Relaxed structures: P63/mmc InSe(0001) on P4/nmm NdOCl(001)

6 cells of InSe(0001) on 5 of NdOCl(001), with [11-20] along [100]; the film is strained by +0.1% and −3.6% in the plane and +1.2% along its normal. The learned potential PET-MAD placed the film on the substrate, for up to three pairs of terminations. DFT then relaxed up to 6 Å on each side of the interface, with the rest of the substrate held and the rest of the film rigid, and the same atoms of each slab alone.

The interface (30 Cl, 36 In, 30 Nd, 30 O and 36 Se atoms), relaxed in r2SCAN+rVV10:
162
Lattice="4.0312 0 0 0 20.1559 0 0 0 60.48" pbc="T T F"
Cl 2.015 0.002 7.893
Cl 2.015 4.033 7.893
Cl 2.015 8.064 7.893
Cl 2.015 12.095 7.893
Cl 2.015 16.127 7.893
Nd 0.002 2.016 9.331
Nd 0.002 6.047 9.331
Nd 0.002 10.078 9.331
Nd 0.002 14.109 9.331
Nd 0.002 18.14 9.331
O 0.005 0.001 10.577
O 2.02 2.016 10.574
O 0.005 4.033 10.577
O 2.02 6.048 10.574
O 0.005 8.064 10.577
O 2.02 10.079 10.574
O 0.005 12.095 10.577
O 2.02 14.11 10.574
O 0.005 16.126 10.577
O 2.02 18.141 10.574
Nd 2.018 0.002 11.813
Nd 2.018 4.033 11.813
Nd 2.018 8.064 11.813
Nd 2.018 12.095 11.813
Nd 2.018 16.126 11.813
Cl 0 2.016 13.206
Cl 0 6.047 13.206
Cl 0 10.078 13.206
Cl 0 14.109 13.206
Cl 0 18.14 13.206
Cl 2.016 0 14.938
Cl 2.016 4.031 14.938
Cl 2.016 8.062 14.938
Cl 2.016 12.094 14.938
Cl 2.016 16.125 14.938
Nd 0 2.016 16.268
Nd 0 6.047 16.268
Nd 0 10.078 16.268
Nd 0 14.109 16.268
Nd 0 18.14 16.268
O 0 0 17.454
O 2.016 2.016 17.454
O 0 4.031 17.454
O 2.016 6.047 17.454
O 0 8.062 17.454
O 2.016 10.078 17.454
O 0 12.094 17.454
O 2.016 14.109 17.454
O 0 16.125 17.454
O 2.016 18.14 17.454
Nd 2.016 0 18.64
Nd 2.016 4.031 18.64
Nd 2.016 8.062 18.64
Nd 2.016 12.094 18.64
Nd 2.016 16.125 18.64
Cl 0 2.016 19.971
Cl 0 6.047 19.971
Cl 0 10.078 19.971
Cl 0 14.109 19.971
Cl 0 18.14 19.971
Cl 2.016 0 21.703
Cl 2.016 4.031 21.703
Cl 2.016 8.062 21.703
Cl 2.016 12.094 21.703
Cl 2.016 16.125 21.703
Nd 4.03 2.019 23.046
Nd 4.03 6.042 23.046
Nd 0.007 10.071 23.043
Nd 4.026 14.109 23.041
Nd 0.007 18.147 23.043
O 0.004 0.005 24.228
O 2.013 2.018 24.23
O 4.029 4.031 24.23
O 2.013 6.044 24.23
O 0.004 8.057 24.229
O 2.027 10.073 24.226
O 0.001 12.09 24.225
O 2.006 14.109 24.222
O 0.001 16.128 24.226
O 2.027 18.144 24.226
Nd 2.019 0.005 25.417
Nd 2.014 4.031 25.422
Nd 2.019 8.057 25.416
Nd 2.018 12.09 25.407
Nd 2.017 16.128 25.408
Cl 4.002 2.031 26.823
Cl 4.002 6.027 26.823
Cl 0.079 10.055 26.813
Cl 3.942 14.111 26.797
Cl 0.079 18.166 26.811
Se 0.977 0.63 30.072
Se 2.961 4.014 30.054
Se 0.981 7.399 30.076
Se 2.945 10.758 30.1
Se 0.986 14.091 30.133
Se 2.946 17.425 30.096
In 2.988 1.735 31.366
In 0.95 5.108 31.363
In 2.99 8.475 31.389
In 0.936 11.815 31.419
In 2.995 15.17 31.426
In 0.937 18.518 31.391
In 2.976 1.738 34.164
In 0.957 5.099 34.162
In 2.977 8.459 34.173
In 0.957 11.816 34.185
In 2.977 15.176 34.188
In 0.957 18.533 34.173
Se 0.959 0.655 35.478
Se 2.974 4.014 35.478
Se 0.959 7.373 35.478
Se 2.974 10.733 35.478
Se 0.959 14.092 35.478
Se 2.974 17.451 35.478
Se 2.979 1.733 38.63
Se 0.963 5.093 38.63
Se 2.979 8.452 38.63
Se 0.963 11.811 38.63
Se 2.979 15.171 38.63
Se 0.963 18.53 38.63
In 0.963 0.647 39.937
In 2.979 4.007 39.937
In 0.963 7.366 39.937
In 2.979 10.725 39.937
In 0.963 14.085 39.937
In 2.979 17.444 39.937
In 0.961 0.651 42.726
In 2.977 4.011 42.726
In 0.961 7.37 42.726
In 2.977 10.729 42.726
In 0.961 14.088 42.726
In 2.977 17.448 42.726
Se 2.977 1.736 44.032
Se 0.962 5.095 44.032
Se 2.977 8.455 44.032
Se 0.962 11.814 44.032
Se 2.977 15.173 44.032
Se 0.962 18.533 44.032
Se 0.961 0.661 47.185
Se 2.977 4.021 47.185
Se 0.961 7.38 47.185
Se 2.977 10.739 47.185
Se 0.961 14.099 47.185
Se 2.977 17.458 47.185
In 2.977 1.747 48.492
In 0.961 5.107 48.492
In 2.977 8.466 48.492
In 0.961 11.825 48.492
In 2.977 15.185 48.492
In 0.961 18.544 48.492
In 2.988 1.747 51.28
In 0.972 5.106 51.28
In 2.988 8.465 51.28
In 0.972 11.825 51.28
In 2.988 15.184 51.28
In 0.972 18.543 51.28
Se 0.972 0.66 52.587
Se 2.988 4.02 52.587
Se 0.972 7.379 52.587
Se 2.988 10.738 52.587
Se 0.972 14.097 52.587
Se 2.988 17.457 52.587

The strained slab of P63/mmc InSe(0001) alone (36 In and 36 Se atoms), relaxed in r2SCAN+rVV10:
72
Lattice="4.0312 0 0 0 20.1559 0 0 0 35.84" pbc="T T F"
Se 0.97 0.654 6.667
Se 2.985 4.013 6.668
Se 0.97 7.375 6.668
Se 2.985 10.733 6.667
Se 0.969 14.094 6.667
Se 2.985 17.452 6.666
In 2.986 1.739 7.974
In 0.97 5.1 7.974
In 2.986 8.46 7.973
In 0.971 11.819 7.973
In 2.985 15.179 7.974
In 0.97 18.536 7.974
In 2.976 1.742 10.761
In 0.961 5.101 10.761
In 2.977 8.46 10.761
In 0.961 11.819 10.762
In 2.977 15.179 10.762
In 0.961 18.538 10.762
Se 0.961 0.657 12.065
Se 2.977 4.016 12.065
Se 0.961 7.375 12.065
Se 2.977 10.735 12.065
Se 0.961 14.094 12.065
Se 2.977 17.453 12.065
Se 2.981 1.735 15.217
Se 0.966 5.095 15.217
Se 2.981 8.454 15.217
Se 0.966 11.813 15.217
Se 2.981 15.173 15.217
Se 0.966 18.532 15.217
In 0.966 0.649 16.523
In 2.981 4.009 16.523
In 0.966 7.368 16.523
In 2.981 10.727 16.523
In 0.966 14.087 16.523
In 2.981 17.446 16.523
In 0.963 0.653 19.313
In 2.979 4.013 19.313
In 0.963 7.372 19.313
In 2.979 10.731 19.313
In 0.963 14.091 19.313
In 2.979 17.45 19.313
Se 2.98 1.738 20.619
Se 0.964 5.097 20.619
Se 2.98 8.457 20.619
Se 0.964 11.816 20.619
Se 2.98 15.175 20.619
Se 0.964 18.535 20.619
Se 0.964 0.663 23.772
Se 2.979 4.023 23.772
Se 0.964 7.382 23.772
Se 2.979 10.741 23.772
Se 0.964 14.101 23.772
Se 2.979 17.46 23.772
In 2.979 1.749 25.078
In 0.963 5.109 25.078
In 2.979 8.468 25.078
In 0.963 11.827 25.078
In 2.979 15.187 25.078
In 0.963 18.546 25.078
In 2.99 1.749 27.867
In 0.975 5.108 27.867
In 2.99 8.467 27.867
In 0.975 11.827 27.867
In 2.99 15.186 27.867
In 0.975 18.545 27.867
Se 0.975 0.662 29.174
Se 2.99 4.021 29.174
Se 0.975 7.381 29.174
Se 2.99 10.74 29.174
Se 0.975 14.099 29.174
Se 2.99 17.459 29.174
